Relaxed structures: Zn0.4375Cd0.5625Se/Cd0.125Mg0.875S0.625Se0.375 on Zn0.625Cd0.375Se(001)

Each layer is strained to the substrate's lattice, and an alloy is one quasirandom cell.

Bulk Cd0.125Mg0.875S0.625Se0.375, strained in its (001) plane (2 Cd, 14 Mg, 10 S and 6 Se atoms), relaxed in r2SCAN+rVV10:
32
Lattice="8.235 0 0 0 8.235 0 0 0 11.419" pbc="T T T"
Mg 8.232 0.059 0.779
Mg 8.23 4.04 0.775
Mg 4.119 0.002 0.855
Mg 4.119 4.117 0.853
S 2.036 0.027 2.165
S 6.2 0.023 2.157
S 2.033 4.096 2.179
S 6.2 4.093 2.173
Mg 6.179 2.054 3.539
Mg 1.995 6.183 3.495
Mg 6.24 6.18 3.463
Mg 2.057 2.057 3.574
S 4.137 1.997 4.896
S 8.217 2.002 4.901
Se 4.135 6.229 4.9
S 8.217 6.24 4.898
Mg 8.176 0.004 6.335
Cd 8.177 4.122 6.315
Mg 4.179 0.065 6.401
Cd 4.179 4.057 6.388
Se 2.039 0.006 7.806
S 6.198 0.044 7.813
Se 2.036 4.073 7.904
S 6.202 4.118 7.922
Mg 6.178 6.227 9.195
Mg 6.235 2.058 9.27
Mg 2.058 6.181 9.31
Mg 1.996 2.006 9.39
S 8.205 2.046 10.76
Se 4.144 2.056 10.764
Se 4.147 6.183 10.764
Se 8.206 6.176 10.765

A superlattice of the two layers (16 Cd, 22 Mg, 17 S, 31 Se and 10 Zn atoms), relaxed in r2SCAN:
96
Lattice="8.235 0 0 0 8.235 0 0 0 35.1881" pbc="T T T"
Zn 0.028 0.023 0.583
Cd 4.082 0.062 0.631
Zn 0.027 4.092 0.612
Cd 4.079 4.051 0.692
Se 6.293 0.008 2.038
Se 1.934 0.103 2.149
Se 6.305 4.113 2.091
Se 1.915 4.008 2.202
Zn 1.976 2.03 3.674
Cd 6.236 2.036 3.712
Cd 2.004 6.196 3.689
Cd 6.244 6.203 3.692
Se 3.985 2.054 5.095
Se 4.123 6.17 5.248
Se 0.119 1.938 5.278
Se 0.006 6.291 5.408
Zn 0.034 0.035 6.847
Cd 4.062 0.046 6.826
Cd 0.032 4.073 6.811
Cd 4.052 4.059 6.824
Se 6.283 0.124 8.276
Se 1.932 0.001 8.41
Se 6.175 4.002 8.387
Se 2.026 4.117 8.519
Zn 1.988 2.032 9.831
Zn 6.251 2.032 9.825
Zn 1.982 6.204 9.835
Cd 6.249 6.211 9.822
Se 4.119 2.018 11.066
Se 4.001 6.203 11.193
Se 0.002 2.047 11.319
Se 0.115 6.188 11.442
Cd 4.065 4.067 12.714
Zn 0.033 0.037 12.792
Cd 4.064 0.042 12.793
Zn 0.034 4.081 12.76
Se 6.265 4.117 14.163
Se 6.275 8.234 14.207
Se 1.943 0.124 14.346
Se 1.956 3.995 14.304
Zn 2.016 2.075 15.844
Cd 6.193 2.074 15.825
Cd 2.026 6.163 15.81
Cd 6.219 6.16 15.825
Se 4.001 2.071 17.307
Se 0.096 2.071 17.367
Se 4.118 6.165 17.416
Se 0.007 6.164 17.498
Mg 0.025 0.04 18.901
Mg 4.09 0.027 18.863
Mg 0.027 4.076 18.94
Mg 4.09 4.091 18.899
S 6.171 0.036 20.194
S 6.171 4.08 20.241
S 2.064 0.02 20.268
S 2.065 4.093 20.318
Mg 6.228 6.19 21.521
Mg 6.173 2.041 21.619
Mg 2.012 6.191 21.611
Mg 2.066 2.038 21.684
S 4.148 1.993 22.998
S 8.21 1.995 22.986
Se 4.154 6.24 23.004
S 8.204 6.241 22.969
Cd 8.182 4.122 24.408
Mg 8.168 8.234 24.424
Mg 4.194 0.073 24.507
Cd 4.183 4.06 24.485
Se 2.042 0.024 25.896
S 6.204 0.024 25.914
Se 2.041 4.097 26.009
S 6.207 4.098 26.023
Mg 6.174 6.203 27.296
Mg 6.241 2.035 27.366
Mg 2.077 6.213 27.421
Mg 2.012 2.023 27.49
S 8.21 2.043 28.841
Se 8.207 6.194 28.844
Se 4.16 2.044 28.889
Se 4.16 6.191 28.89
Mg 8.22 4.052 30.248
Mg 8.218 0.068 30.286
Mg 4.145 0.001 30.431
Mg 4.144 4.117 30.397
S 2.005 4.098 31.648
S 2.006 0.02 31.68
S 6.242 0.014 31.738
S 6.245 4.103 31.704
Mg 2.01 2.07 33.046
Mg 1.935 6.167 32.984
Mg 6.235 2.07 33.091
Mg 6.316 6.166 33.053
S 4.108 2.076 34.284
Se 4.1 6.156 34.304
S 0.022 2.066 34.513
S 0.041 6.169 34.554
